Relaxed structures from a DFT study of H2S adsorbed on bare diamond(100), with symmetric dimers (2×1)

They can include metastable forms and reference structures, such as a clean host or a free molecule. Learned potentials proposed many of the starting structures, and made any amorphous part.

A slab (C128H18S), relaxed in r2SCAN+rVV10 with the first 64 atoms held:
147
Lattice="10.0616 0 0 0 10.0616 0 0 0 24" pbc="T T F"
H 0.001 0.067 5
H 2.516 0.067 5
H 5.032 0.066 5
H 7.547 0.067 5
H 0.001 2.549 5.038
H 2.516 2.549 5.038
H 5.032 2.549 5.038
H 7.547 2.549 5.038
H 0 5.096 5.001
H 2.516 5.096 5.001
H 5.031 5.096 5.001
H 7.546 5.096 5.001
H 0 7.579 5.038
H 2.516 7.579 5.038
H 5.031 7.579 5.038
H 7.546 7.579 5.038
C 0.001 0.481 6.013
C 2.516 0.481 6.013
C 5.032 0.481 6.013
C 7.547 0.481 6.013
C 0.001 2.103 6.038
C 2.516 2.103 6.038
C 5.032 2.103 6.038
C 7.547 2.103 6.038
C 0.001 5.511 6.014
C 2.516 5.511 6.014
C 5.031 5.511 6.014
C 7.547 5.511 6.014
C 0 7.133 6.038
C 2.516 7.133 6.038
C 5.031 7.133 6.038
C 7.547 7.133 6.038
C 1.258 0.115 6.818
C 3.774 0.115 6.818
C 6.289 0.115 6.818
C 8.805 0.115 6.818
C 1.258 5.146 6.818
C 3.774 5.146 6.818
C 6.289 5.146 6.818
C 8.804 5.146 6.818
C 1.258 2.451 6.853
C 3.774 2.451 6.853
C 6.289 2.451 6.853
C 8.805 2.451 6.853
C 1.258 7.481 6.852
C 3.774 7.481 6.853
C 6.289 7.481 6.853
C 8.804 7.481 6.853
C 1.258 3.819 7.641
C 3.774 3.819 7.641
C 6.289 3.819 7.641
C 8.804 3.819 7.641
C 1.258 8.85 7.641
C 3.774 8.85 7.641
C 6.289 8.85 7.641
C 8.804 8.85 7.641
C 1.258 1.255 7.83
C 3.774 1.255 7.829
C 6.289 1.255 7.83
C 8.805 1.255 7.829
C 1.258 6.286 7.829
C 3.774 6.286 7.83
C 6.289 6.286 7.83
C 8.804 6.286 7.83
C 0 3.821 8.566
C 2.516 3.821 8.565
C 5.032 3.82 8.566
C 7.547 3.821 8.566
C 0 8.851 8.565
C 2.516 8.852 8.565
C 5.032 8.852 8.565
C 7.547 8.852 8.565
C 0.001 1.258 8.681
C 2.516 1.258 8.681
C 5.031 1.257 8.681
C 7.547 1.258 8.681
C 0.001 6.288 8.681
C 2.516 6.288 8.681
C 5.032 6.289 8.682
C 7.547 6.288 8.682
C 0 2.564 9.438
C 2.516 2.565 9.438
C 5.031 2.563 9.438
C 7.547 2.565 9.438
C 0.001 7.595 9.438
C 2.516 7.595 9.438
C 5.031 7.596 9.438
C 7.547 7.595 9.438
C 0 0.014 9.601
C 2.516 0.014 9.6
C 5.032 0.014 9.6
C 7.547 0.014 9.601
C 0 5.045 9.601
C 2.516 5.045 9.601
C 5.032 5.045 9.601
C 7.546 5.045 9.601
C 1.258 2.567 10.275
C 3.773 2.564 10.275
C 6.289 2.564 10.276
C 8.804 2.567 10.275
C 1.259 7.597 10.275
C 3.773 7.599 10.274
C 6.289 7.599 10.275
C 8.804 7.597 10.275
C 1.258 0.014 10.543
C 3.773 0.014 10.543
C 6.289 0.014 10.544
C 8.805 0.014 10.544
C 1.259 5.045 10.544
C 3.774 5.044 10.544
C 6.288 5.045 10.544
C 8.804 5.045 10.544
C 1.258 1.377 11.329
C 3.775 1.378 11.326
C 6.288 1.377 11.328
C 8.805 1.377 11.329
C 1.259 6.408 11.328
C 3.774 6.409 11.327
C 6.288 6.408 11.329
C 8.804 6.408 11.329
C 1.259 3.708 11.354
C 3.774 3.707 11.352
C 6.288 3.708 11.354
C 8.804 3.708 11.354
C 1.258 8.74 11.354
C 3.774 8.739 11.351
C 6.288 8.739 11.353
C 8.805 8.739 11.354
C 0.001 1.85 12.01
C 2.517 1.849 12.008
C 5.031 1.842 12.021
C 7.546 1.849 12.009
C 0.001 3.224 12.026
C 2.517 3.224 12.026
C 5.031 3.218 12.017
C 7.545 3.224 12.027
C 0.001 6.88 12.011
C 2.517 6.88 12.012
C 5.031 6.886 12.002
C 7.546 6.881 12.011
C 0.001 8.255 12.026
C 2.516 8.255 12.022
C 5.031 8.261 12.034
C 7.546 8.256 12.025
S 4.83 5.099 14.611
H 3.737 5.88 14.576
H 4.103 3.996 14.859

A slab (C128H18S), relaxed in r2SCAN+rVV10 with the first 64 atoms held:
147
Lattice="10.0616 0 0 0 10.0616 0 0 0 24" pbc="T T F"
H 0.001 0.067 5
H 2.516 0.067 5
H 5.032 0.066 5
H 7.547 0.067 5
H 0.001 2.549 5.038
H 2.516 2.549 5.038
H 5.032 2.549 5.038
H 7.547 2.549 5.038
H 0 5.096 5.001
H 2.516 5.096 5.001
H 5.031 5.096 5.001
H 7.546 5.096 5.001
H 0 7.579 5.038
H 2.516 7.579 5.038
H 5.031 7.579 5.038
H 7.546 7.579 5.038
C 0.001 0.481 6.013
C 2.516 0.481 6.013
C 5.032 0.481 6.013
C 7.547 0.481 6.013
C 0.001 2.103 6.038
C 2.516 2.103 6.038
C 5.032 2.103 6.038
C 7.547 2.103 6.038
C 0.001 5.511 6.014
C 2.516 5.511 6.014
C 5.031 5.511 6.014
C 7.547 5.511 6.014
C 0 7.133 6.038
C 2.516 7.133 6.038
C 5.031 7.133 6.038
C 7.547 7.133 6.038
C 1.258 0.115 6.818
C 3.774 0.115 6.818
C 6.289 0.115 6.818
C 8.805 0.115 6.818
C 1.258 5.146 6.818
C 3.774 5.146 6.818
C 6.289 5.146 6.818
C 8.804 5.146 6.818
C 1.258 2.451 6.853
C 3.774 2.451 6.853
C 6.289 2.451 6.853
C 8.805 2.451 6.853
C 1.258 7.481 6.852
C 3.774 7.481 6.853
C 6.289 7.481 6.853
C 8.804 7.481 6.853
C 1.258 3.819 7.641
C 3.774 3.819 7.641
C 6.289 3.819 7.641
C 8.804 3.819 7.641
C 1.258 8.85 7.641
C 3.774 8.85 7.641
C 6.289 8.85 7.641
C 8.804 8.85 7.641
C 1.258 1.255 7.83
C 3.774 1.255 7.829
C 6.289 1.255 7.83
C 8.805 1.255 7.829
C 1.258 6.286 7.829
C 3.774 6.286 7.83
C 6.289 6.286 7.83
C 8.804 6.286 7.83
C 0 3.821 8.565
C 2.516 3.821 8.565
C 5.031 3.821 8.565
C 7.546 3.821 8.565
C 0 8.851 8.565
C 2.516 8.852 8.565
C 5.031 8.852 8.566
C 7.547 8.852 8.566
C 0.001 1.258 8.682
C 2.516 1.257 8.681
C 5.031 1.257 8.682
C 7.547 1.257 8.681
C 0 6.288 8.681
C 2.516 6.288 8.681
C 5.031 6.288 8.682
C 7.546 6.288 8.682
C 0 2.565 9.438
C 2.516 2.564 9.438
C 5.031 2.565 9.438
C 7.547 2.564 9.438
C 0 7.594 9.438
C 2.516 7.596 9.438
C 5.031 7.595 9.439
C 7.547 7.596 9.439
C 0 0.014 9.601
C 2.516 0.014 9.601
C 5.031 0.014 9.601
C 7.547 0.014 9.601
C 0 5.045 9.6
C 2.516 5.045 9.6
C 5.031 5.045 9.601
C 7.547 5.045 9.601
C 1.259 2.568 10.274
C 3.773 2.566 10.275
C 6.289 2.566 10.275
C 8.804 2.568 10.275
C 1.258 7.595 10.274
C 3.773 7.598 10.275
C 6.289 7.598 10.275
C 8.805 7.595 10.275
C 1.258 0.014 10.543
C 3.773 0.014 10.544
C 6.29 0.014 10.544
C 8.805 0.014 10.544
C 1.258 5.045 10.543
C 3.774 5.045 10.543
C 6.289 5.045 10.544
C 8.804 5.045 10.544
C 1.257 1.378 11.327
C 3.773 1.377 11.329
C 6.29 1.377 11.329
C 8.805 1.378 11.328
C 1.257 6.408 11.326
C 3.774 6.408 11.329
C 6.289 6.408 11.329
C 8.805 6.408 11.328
C 1.257 3.708 11.351
C 3.774 3.709 11.354
C 6.289 3.708 11.354
C 8.805 3.709 11.352
C 1.257 8.738 11.352
C 3.773 8.739 11.354
C 6.29 8.739 11.354
C 8.805 8.739 11.354
C 2.514 1.849 12.011
C 5.031 1.849 12.011
C 0.001 1.855 12.001
C 7.548 1.85 12.011
C 0.001 3.23 12.034
C 2.515 3.225 12.023
C 5.031 3.224 12.026
C 7.547 3.225 12.025
C 0.001 6.873 12.021
C 2.515 6.879 12.008
C 5.031 6.88 12.01
C 7.547 6.879 12.009
C 0.001 8.249 12.017
C 2.514 8.255 12.026
C 5.031 8.255 12.026
C 7.548 8.254 12.027
S 0.157 0.065 14.607
H 1.213 0.896 14.629
H 0.928 9.051 14.839

A slab (C128H18S), relaxed in r2SCAN+rVV10 with the first 64 atoms held:
147
Lattice="10.0616 0 0 0 10.0616 0 0 0 24" pbc="T T F"
H 0.001 0.067 5
H 2.516 0.067 5
H 5.032 0.066 5
H 7.547 0.067 5
H 0.001 2.549 5.038
H 2.516 2.549 5.038
H 5.032 2.549 5.038
H 7.547 2.549 5.038
H 0 5.096 5.001
H 2.516 5.096 5.001
H 5.031 5.096 5.001
H 7.546 5.096 5.001
H 0 7.579 5.038
H 2.516 7.579 5.038
H 5.031 7.579 5.038
H 7.546 7.579 5.038
C 0.001 0.481 6.013
C 2.516 0.481 6.013
C 5.032 0.481 6.013
C 7.547 0.481 6.013
C 0.001 2.103 6.038
C 2.516 2.103 6.038
C 5.032 2.103 6.038
C 7.547 2.103 6.038
C 0.001 5.511 6.014
C 2.516 5.511 6.014
C 5.031 5.511 6.014
C 7.547 5.511 6.014
C 0 7.133 6.038
C 2.516 7.133 6.038
C 5.031 7.133 6.038
C 7.547 7.133 6.038
C 1.258 0.115 6.818
C 3.774 0.115 6.818
C 6.289 0.115 6.818
C 8.805 0.115 6.818
C 1.258 5.146 6.818
C 3.774 5.146 6.818
C 6.289 5.146 6.818
C 8.804 5.146 6.818
C 1.258 2.451 6.853
C 3.774 2.451 6.853
C 6.289 2.451 6.853
C 8.805 2.451 6.853
C 1.258 7.481 6.852
C 3.774 7.481 6.853
C 6.289 7.481 6.853
C 8.804 7.481 6.853
C 1.258 3.819 7.641
C 3.774 3.819 7.641
C 6.289 3.819 7.641
C 8.804 3.819 7.641
C 1.258 8.85 7.641
C 3.774 8.85 7.641
C 6.289 8.85 7.641
C 8.804 8.85 7.641
C 1.258 1.255 7.83
C 3.774 1.255 7.829
C 6.289 1.255 7.83
C 8.805 1.255 7.829
C 1.258 6.286 7.829
C 3.774 6.286 7.83
C 6.289 6.286 7.83
C 8.804 6.286 7.83
C 0.001 3.821 8.563
C 2.515 3.821 8.563
C 5.032 3.819 8.563
C 7.546 3.819 8.563
C 2.517 8.852 8.564
C 5.038 8.851 8.572
C 7.541 8.851 8.572
C 10.06 8.853 8.565
C 0.001 1.258 8.679
C 2.516 1.258 8.678
C 5.031 1.257 8.678
C 7.547 1.258 8.678
C 2.517 6.29 8.681
C 5.036 6.288 8.688
C 7.542 6.288 8.687
C 10.06 6.29 8.682
C 0.001 2.564 9.436
C 2.516 2.565 9.435
C 5.031 2.562 9.435
C 7.547 2.563 9.435
C 2.522 7.596 9.441
C 10.056 7.597 9.442
C 5.04 7.589 9.459
C 7.538 7.588 9.459
C 0 0.016 9.596
C 2.516 0.017 9.595
C 5.032 0.017 9.595
C 7.546 0.018 9.594
C 0 5.043 9.595
C 2.516 5.043 9.594
C 5.033 5.038 9.597
C 7.545 5.038 9.597
C 1.258 2.566 10.272
C 3.773 2.564 10.271
C 6.289 2.56 10.272
C 8.805 2.567 10.272
C 1.259 7.602 10.268
C 3.788 7.608 10.281
C 6.29 7.62 10.33
C 8.788 7.609 10.284
C 1.258 0.015 10.537
C 3.773 0.015 10.531
C 6.29 0.017 10.533
C 8.803 0.016 10.533
C 1.259 5.044 10.537
C 3.774 5.041 10.53
C 6.288 5.023 10.541
C 8.804 5.039 10.53
C 1.258 1.377 11.324
C 3.773 1.375 11.323
C 6.29 1.374 11.324
C 8.804 1.376 11.324
C 3.774 3.707 11.349
C 6.289 3.694 11.345
C 8.803 3.706 11.347
C 1.259 6.41 11.314
C 3.795 6.398 11.31
C 8.783 6.395 11.311
C 1.259 8.74 11.339
C 3.788 8.742 11.332
C 6.287 8.75 11.348
C 8.79 8.742 11.334
C 1.258 3.709 11.35
C 6.288 6.328 11.407
C -0.001 1.849 12.006
C 2.516 1.848 12.006
C 5.031 1.844 12.008
C 7.548 1.85 12.001
C 0 3.224 12.021
C 2.516 3.223 12.021
C 5.032 3.22 12.018
C 7.546 3.224 12.028
C 5.034 6.786 12.016
C 7.544 6.782 12.015
C 2.526 6.885 11.99
C 10.053 6.885 11.981
C 2.525 8.263 12.011
C 10.056 8.264 12.014
C 5.032 8.36 12.142
C 7.543 8.352 12.149
H 5.003 8.749 13.161
S 7.521 9.035 13.838
H 8.825 8.78 14.066

A slab (C128H18S), relaxed in r2SCAN+rVV10 with the first 64 atoms held:
147
Lattice="10.0616 0 0 0 10.0616 0 0 0 24" pbc="T T F"
H 0.001 0.067 5
H 2.516 0.067 5
H 5.032 0.066 5
H 7.547 0.067 5
H 0.001 2.549 5.038
H 2.516 2.549 5.038
H 5.032 2.549 5.038
H 7.547 2.549 5.038
H 0 5.096 5.001
H 2.516 5.096 5.001
H 5.031 5.096 5.001
H 7.546 5.096 5.001
H 0 7.579 5.038
H 2.516 7.579 5.038
H 5.031 7.579 5.038
H 7.546 7.579 5.038
C 0.001 0.481 6.013
C 2.516 0.481 6.013
C 5.032 0.481 6.013
C 7.547 0.481 6.013
C 0.001 2.103 6.038
C 2.516 2.103 6.038
C 5.032 2.103 6.038
C 7.547 2.103 6.038
C 0.001 5.511 6.014
C 2.516 5.511 6.014
C 5.031 5.511 6.014
C 7.547 5.511 6.014
C 0 7.133 6.038
C 2.516 7.133 6.038
C 5.031 7.133 6.038
C 7.547 7.133 6.038
C 1.258 0.115 6.818
C 3.774 0.115 6.818
C 6.289 0.115 6.818
C 8.805 0.115 6.818
C 1.258 5.146 6.818
C 3.774 5.146 6.818
C 6.289 5.146 6.818
C 8.804 5.146 6.818
C 1.258 2.451 6.853
C 3.774 2.451 6.853
C 6.289 2.451 6.853
C 8.805 2.451 6.853
C 1.258 7.481 6.852
C 3.774 7.481 6.853
C 6.289 7.481 6.853
C 8.804 7.481 6.853
C 1.258 3.819 7.641
C 3.774 3.819 7.641
C 6.289 3.819 7.641
C 8.804 3.819 7.641
C 1.258 8.85 7.641
C 3.774 8.85 7.641
C 6.289 8.85 7.641
C 8.804 8.85 7.641
C 1.258 1.255 7.83
C 3.774 1.255 7.829
C 6.289 1.255 7.83
C 8.805 1.255 7.829
C 1.258 6.286 7.829
C 3.774 6.286 7.83
C 6.289 6.286 7.83
C 8.804 6.286 7.83
C 0 3.82 8.563
C 2.515 3.82 8.563
C 5.031 3.82 8.562
C 7.547 3.821 8.562
C 2.518 8.849 8.566
C 10.059 8.849 8.567
C 5.037 8.851 8.572
C 7.541 8.851 8.573
C 0.001 1.257 8.679
C 2.516 1.257 8.679
C 5.032 1.259 8.679
C 7.546 1.259 8.679
C -0.001 6.287 8.68
C 2.517 6.287 8.68
C 5.037 6.288 8.686
C 7.541 6.289 8.687
C 0.001 2.563 9.436
C 2.515 2.563 9.436
C 5.031 2.565 9.435
C 7.547 2.566 9.434
C 2.521 7.591 9.441
C 10.056 7.59 9.442
C 5.04 7.597 9.458
C 7.538 7.599 9.46
C 0 0.014 9.596
C 2.517 0.014 9.595
C 5.034 0.018 9.598
C 7.545 0.018 9.598
C 0 5.042 9.595
C 2.515 5.041 9.594
C 5.032 5.04 9.594
C 7.545 5.04 9.594
C 1.258 2.565 10.272
C 3.773 2.567 10.271
C 6.289 2.572 10.271
C 8.804 2.567 10.27
C 1.259 7.592 10.269
C 3.788 7.581 10.28
C 6.29 7.568 10.333
C 8.787 7.585 10.285
C 1.259 0.012 10.537
C 3.775 0.015 10.53
C 6.29 0.03 10.541
C 8.803 0.014 10.531
C 1.258 5.043 10.537
C 3.773 5.042 10.531
C 6.29 5.042 10.534
C 8.803 5.044 10.533
C 1.258 1.375 11.325
C 3.774 1.377 11.324
C 6.289 1.388 11.32
C 8.804 1.375 11.324
C 1.258 3.708 11.349
C 3.773 3.709 11.348
C 6.289 3.71 11.347
C 8.805 3.708 11.345
C 1.258 6.407 11.316
C 3.787 6.404 11.307
C 6.286 6.397 11.328
C 8.79 6.408 11.312
C 1.259 8.735 11.338
C 3.796 8.748 11.333
C 8.783 8.747 11.337
C 6.292 8.813 11.435
C -0.001 1.849 12.006
C 2.516 1.849 12.006
C 5.032 1.852 12.004
C 7.547 1.853 11.999
C 0 3.224 12.021
C 2.516 3.224 12.021
C 5.031 3.228 12.022
C 7.548 3.23 12.026
C 2.524 6.873 11.994
C 10.055 6.877 11.993
C 2.527 8.249 12.005
C 5.035 8.345 12.023
C 10.054 8.253 12.005
C 5.031 6.771 12.126
C 7.545 6.778 12.146
C 7.547 8.362 12.056
H 5.021 6.364 13.137
H 7.677 4.897 13.614
S 7.613 6.225 13.876

A slab (C128H18S), relaxed in r2SCAN+rVV10 with the first 64 atoms held:
147
Lattice="10.0616 0 0 0 10.0616 0 0 0 24" pbc="T T F"
H 0.001 0.067 5
H 2.516 0.067 5
H 5.032 0.066 5
H 7.547 0.067 5
H 0.001 2.549 5.038
H 2.516 2.549 5.038
H 5.032 2.549 5.038
H 7.547 2.549 5.038
H 0 5.096 5.001
H 2.516 5.096 5.001
H 5.031 5.096 5.001
H 7.546 5.096 5.001
H 0 7.579 5.038
H 2.516 7.579 5.038
H 5.031 7.579 5.038
H 7.546 7.579 5.038
C 0.001 0.481 6.013
C 2.516 0.481 6.013
C 5.032 0.481 6.013
C 7.547 0.481 6.013
C 0.001 2.103 6.038
C 2.516 2.103 6.038
C 5.032 2.103 6.038
C 7.547 2.103 6.038
C 0.001 5.511 6.014
C 2.516 5.511 6.014
C 5.031 5.511 6.014
C 7.547 5.511 6.014
C 0 7.133 6.038
C 2.516 7.133 6.038
C 5.031 7.133 6.038
C 7.547 7.133 6.038
C 1.258 0.115 6.818
C 3.774 0.115 6.818
C 6.289 0.115 6.818
C 8.805 0.115 6.818
C 1.258 5.146 6.818
C 3.774 5.146 6.818
C 6.289 5.146 6.818
C 8.804 5.146 6.818
C 1.258 2.451 6.853
C 3.774 2.451 6.853
C 6.289 2.451 6.853
C 8.805 2.451 6.853
C 1.258 7.481 6.852
C 3.774 7.481 6.853
C 6.289 7.481 6.853
C 8.804 7.481 6.853
C 1.258 3.819 7.641
C 3.774 3.819 7.641
C 6.289 3.819 7.641
C 8.804 3.819 7.641
C 1.258 8.85 7.641
C 3.774 8.85 7.641
C 6.289 8.85 7.641
C 8.804 8.85 7.641
C 1.258 1.255 7.83
C 3.774 1.255 7.829
C 6.289 1.255 7.83
C 8.805 1.255 7.829
C 1.258 6.286 7.829
C 3.774 6.286 7.83
C 6.289 6.286 7.83
C 8.804 6.286 7.83
C 0 3.821 8.566
C 2.516 3.82 8.565
C 5.032 3.821 8.565
C 7.547 3.821 8.566
C 0 8.851 8.565
C 2.516 8.852 8.565
C 5.032 8.852 8.565
C 7.547 8.852 8.565
C 0 1.258 8.682
C 2.516 1.257 8.681
C 5.032 1.258 8.681
C 7.547 1.258 8.681
C 0 6.288 8.681
C 2.516 6.289 8.681
C 5.032 6.288 8.682
C 7.546 6.288 8.682
C 0.001 2.565 9.438
C 2.516 2.564 9.438
C 5.031 2.565 9.438
C 7.547 2.564 9.438
C 0 7.595 9.438
C 2.516 7.596 9.438
C 5.032 7.595 9.438
C 7.547 7.596 9.439
C 0.001 0.014 9.601
C 2.516 0.014 9.6
C 5.031 0.014 9.601
C 7.547 0.014 9.601
C 0.001 5.045 9.601
C 2.516 5.045 9.601
C 5.031 5.045 9.601
C 7.547 5.045 9.601
C 1.258 2.564 10.275
C 3.774 2.564 10.275
C 6.289 2.567 10.275
C 8.805 2.567 10.275
C 1.258 7.599 10.275
C 3.774 7.599 10.274
C 6.289 7.597 10.275
C 8.804 7.597 10.275
C 1.258 0.014 10.543
C 3.774 0.014 10.543
C 6.289 0.014 10.543
C 8.804 0.014 10.544
C 1.259 5.045 10.544
C 3.773 5.044 10.543
C 6.289 5.045 10.544
C 8.805 5.045 10.544
C 1.259 1.377 11.327
C 3.773 1.378 11.326
C 6.289 1.377 11.329
C 8.804 1.377 11.329
C 1.259 6.408 11.328
C 3.773 6.409 11.327
C 6.288 6.408 11.329
C 8.805 6.408 11.329
C 1.259 3.708 11.353
C 3.773 3.708 11.353
C 6.288 3.708 11.354
C 8.805 3.708 11.354
C 1.259 8.739 11.352
C 3.773 8.739 11.351
C 6.289 8.74 11.354
C 8.804 8.739 11.354
C 0.001 1.849 12.009
C 2.516 1.842 12.021
C 5.031 1.849 12.008
C 7.547 1.85 12.01
C 0.002 3.224 12.027
C 2.516 3.218 12.017
C 5.03 3.224 12.026
C 7.547 3.224 12.026
C 0.002 6.881 12.011
C 2.516 6.886 12.001
C 5.03 6.88 12.012
C 7.547 6.88 12.011
C 0.001 8.256 12.025
C 2.516 8.261 12.034
C 5.031 8.256 12.023
C 7.547 8.255 12.026
S 2.673 5.119 14.608
H 3.754 5.917 14.598
H 3.412 4.026 14.862

A slab (C128H18S), relaxed in r2SCAN+rVV10 with the first 64 atoms held:
147
Lattice="10.0616 0 0 0 10.0616 0 0 0 24" pbc="T T F"
H 0.001 0.067 5
H 2.516 0.067 5
H 5.032 0.066 5
H 7.547 0.067 5
H 0.001 2.549 5.038
H 2.516 2.549 5.038
H 5.032 2.549 5.038
H 7.547 2.549 5.038
H 0 5.096 5.001
H 2.516 5.096 5.001
H 5.031 5.096 5.001
H 7.546 5.096 5.001
H 0 7.579 5.038
H 2.516 7.579 5.038
H 5.031 7.579 5.038
H 7.546 7.579 5.038
C 0.001 0.481 6.013
C 2.516 0.481 6.013
C 5.032 0.481 6.013
C 7.547 0.481 6.013
C 0.001 2.103 6.038
C 2.516 2.103 6.038
C 5.032 2.103 6.038
C 7.547 2.103 6.038
C 0.001 5.511 6.014
C 2.516 5.511 6.014
C 5.031 5.511 6.014
C 7.547 5.511 6.014
C 0 7.133 6.038
C 2.516 7.133 6.038
C 5.031 7.133 6.038
C 7.547 7.133 6.038
C 1.258 0.115 6.818
C 3.774 0.115 6.818
C 6.289 0.115 6.818
C 8.805 0.115 6.818
C 1.258 5.146 6.818
C 3.774 5.146 6.818
C 6.289 5.146 6.818
C 8.804 5.146 6.818
C 1.258 2.451 6.853
C 3.774 2.451 6.853
C 6.289 2.451 6.853
C 8.805 2.451 6.853
C 1.258 7.481 6.852
C 3.774 7.481 6.853
C 6.289 7.481 6.853
C 8.804 7.481 6.853
C 1.258 3.819 7.641
C 3.774 3.819 7.641
C 6.289 3.819 7.641
C 8.804 3.819 7.641
C 1.258 8.85 7.641
C 3.774 8.85 7.641
C 6.289 8.85 7.641
C 8.804 8.85 7.641
C 1.258 1.255 7.83
C 3.774 1.255 7.829
C 6.289 1.255 7.83
C 8.805 1.255 7.829
C 1.258 6.286 7.829
C 3.774 6.286 7.83
C 6.289 6.286 7.83
C 8.804 6.286 7.83
C 0.001 3.821 8.565
C 2.516 3.821 8.565
C 5.031 3.821 8.566
C 7.546 3.821 8.565
C 0.001 8.852 8.565
C 2.516 8.852 8.565
C 5.031 8.852 8.566
C 7.546 8.851 8.566
C 0.001 1.257 8.681
C 2.516 1.257 8.681
C 5.031 1.257 8.682
C 7.547 1.258 8.681
C 0.001 6.288 8.681
C 2.516 6.288 8.681
C 5.031 6.288 8.682
C 7.546 6.288 8.681
C 0.001 2.564 9.438
C 2.516 2.565 9.438
C 5.031 2.564 9.438
C 7.547 2.565 9.438
C 0.001 7.596 9.438
C 2.516 7.595 9.438
C 5.031 7.596 9.439
C 7.547 7.594 9.438
C 0 0.014 9.601
C 2.516 0.014 9.601
C 5.032 0.014 9.601
C 7.547 0.014 9.601
C 0 5.045 9.601
C 2.516 5.045 9.601
C 5.032 5.045 9.601
C 7.546 5.045 9.601
C 1.258 2.566 10.275
C 3.774 2.566 10.275
C 6.289 2.568 10.275
C 8.805 2.568 10.274
C 1.258 7.598 10.275
C 3.774 7.598 10.275
C 6.289 7.595 10.276
C 8.805 7.595 10.275
C 1.258 0.014 10.544
C 3.774 0.014 10.544
C 6.29 0.014 10.544
C 8.804 0.014 10.544
C 1.258 5.045 10.543
C 3.773 5.045 10.544
C 6.289 5.045 10.544
C 8.805 5.045 10.543
C 1.258 1.377 11.329
C 3.774 1.377 11.329
C 6.29 1.378 11.329
C 8.804 1.378 11.327
C 1.258 6.408 11.329
C 3.773 6.408 11.329
C 6.29 6.408 11.328
C 8.803 6.409 11.326
C 1.259 3.709 11.354
C 3.773 3.708 11.354
C 6.29 3.709 11.352
C 8.804 3.708 11.351
C 1.258 8.739 11.354
C 3.774 8.739 11.354
C 6.29 8.739 11.354
C 8.803 8.738 11.353
C -0.001 1.849 12.012
C 2.516 1.849 12.011
C 5.032 1.85 12.011
C 7.547 1.855 12.001
C 0 3.225 12.022
C 2.516 3.224 12.026
C 5.032 3.225 12.025
C 7.547 3.23 12.034
C 0 6.88 12.008
C 2.516 6.88 12.01
C 5.032 6.88 12.009
C 7.547 6.873 12.021
C 7.547 8.249 12.017
C -0.001 8.255 12.027
C 2.516 8.255 12.026
C 5.032 8.254 12.027
S 7.734 0.085 14.608
H 8.802 0.9 14.585
H 8.496 9.06 14.818

A slab (C128H18S), relaxed in r2SCAN+rVV10 with the first 64 atoms held:
147
Lattice="10.0616 0 0 0 10.0616 0 0 0 24" pbc="T T F"
H 0.001 0.067 5
H 2.516 0.067 5
H 5.032 0.066 5
H 7.547 0.067 5
H 0.001 2.549 5.038
H 2.516 2.549 5.038
H 5.032 2.549 5.038
H 7.547 2.549 5.038
H 0 5.096 5.001
H 2.516 5.096 5.001
H 5.031 5.096 5.001
H 7.546 5.096 5.001
H 0 7.579 5.038
H 2.516 7.579 5.038
H 5.031 7.579 5.038
H 7.546 7.579 5.038
C 0.001 0.481 6.013
C 2.516 0.481 6.013
C 5.032 0.481 6.013
C 7.547 0.481 6.013
C 0.001 2.103 6.038
C 2.516 2.103 6.038
C 5.032 2.103 6.038
C 7.547 2.103 6.038
C 0.001 5.511 6.014
C 2.516 5.511 6.014
C 5.031 5.511 6.014
C 7.547 5.511 6.014
C 0 7.133 6.038
C 2.516 7.133 6.038
C 5.031 7.133 6.038
C 7.547 7.133 6.038
C 1.258 0.115 6.818
C 3.774 0.115 6.818
C 6.289 0.115 6.818
C 8.805 0.115 6.818
C 1.258 5.146 6.818
C 3.774 5.146 6.818
C 6.289 5.146 6.818
C 8.804 5.146 6.818
C 1.258 2.451 6.853
C 3.774 2.451 6.853
C 6.289 2.451 6.853
C 8.805 2.451 6.853
C 1.258 7.481 6.852
C 3.774 7.481 6.853
C 6.289 7.481 6.853
C 8.804 7.481 6.853
C 1.258 3.819 7.641
C 3.774 3.819 7.641
C 6.289 3.819 7.641
C 8.804 3.819 7.641
C 1.258 8.85 7.641
C 3.774 8.85 7.641
C 6.289 8.85 7.641
C 8.804 8.85 7.641
C 1.258 1.255 7.83
C 3.774 1.255 7.829
C 6.289 1.255 7.83
C 8.805 1.255 7.829
C 1.258 6.286 7.829
C 3.774 6.286 7.83
C 6.289 6.286 7.83
C 8.804 6.286 7.83
C 0.001 3.82 8.564
C 2.516 3.82 8.564
C 5.031 3.819 8.563
C 7.547 3.82 8.563
C 5.034 8.85 8.569
C 7.544 8.85 8.568
C 2.518 8.85 8.568
C 10.059 8.85 8.568
C 0.001 1.258 8.68
C 2.516 1.258 8.68
C 5.031 1.258 8.678
C 7.547 1.259 8.678
C 2.518 6.29 8.683
C 5.034 6.29 8.684
C 7.545 6.29 8.683
C 10.06 6.29 8.683
C 0.001 2.563 9.439
C 2.516 2.563 9.439
C 5.031 2.563 9.438
C 7.547 2.564 9.438
C 2.524 7.593 9.448
C 10.054 7.594 9.449
C 5.04 7.593 9.453
C 7.538 7.592 9.452
C 0 0.014 9.595
C 2.516 0.015 9.595
C 5.032 0.015 9.592
C 7.546 0.016 9.592
C 0 5.043 9.595
C 2.516 5.043 9.595
C 5.031 5.041 9.591
C 7.546 5.041 9.591
C 1.258 2.566 10.277
C 3.774 2.564 10.276
C 6.288 2.566 10.275
C 8.805 2.566 10.276
C 1.259 7.598 10.275
C 3.794 7.601 10.294
C 6.291 7.604 10.313
C 8.782 7.601 10.295
C 1.258 0.014 10.536
C 3.774 0.013 10.53
C 6.29 0.015 10.527
C 8.803 0.015 10.531
C 1.259 5.044 10.536
C 3.774 5.041 10.53
C 6.288 5.038 10.524
C 8.804 5.04 10.53
C 1.258 1.374 11.324
C 3.774 1.373 11.322
C 6.29 1.374 11.321
C 8.803 1.374 11.323
C 1.258 3.711 11.349
C 3.774 3.71 11.347
C 6.289 3.709 11.343
C 8.804 3.709 11.345
C 1.259 6.406 11.32
C 3.79 6.396 11.324
C 6.288 6.385 11.323
C 8.788 6.392 11.326
C 1.259 8.742 11.344
C 3.787 8.741 11.336
C 6.288 8.743 11.335
C 8.791 8.742 11.336
C -0.001 1.838 12.012
C 2.516 1.837 12.011
C 5.033 1.837 12.012
C 7.546 1.845 12.004
C 0 3.235 12.027
C 2.517 3.234 12.027
C 5.032 3.236 12.024
C 7.546 3.238 12.029
C 5.038 6.788 12.05
C 7.54 6.783 12.048
C 2.523 6.877 12.001
C 10.056 6.878 11.992
C 2.524 8.266 12.016
C 10.056 8.265 12.016
C 5.034 8.366 12.144
C 7.542 8.363 12.153
H 5.018 8.765 13.158
S 7.513 9.07 13.831
H 8.803 8.781 14.085
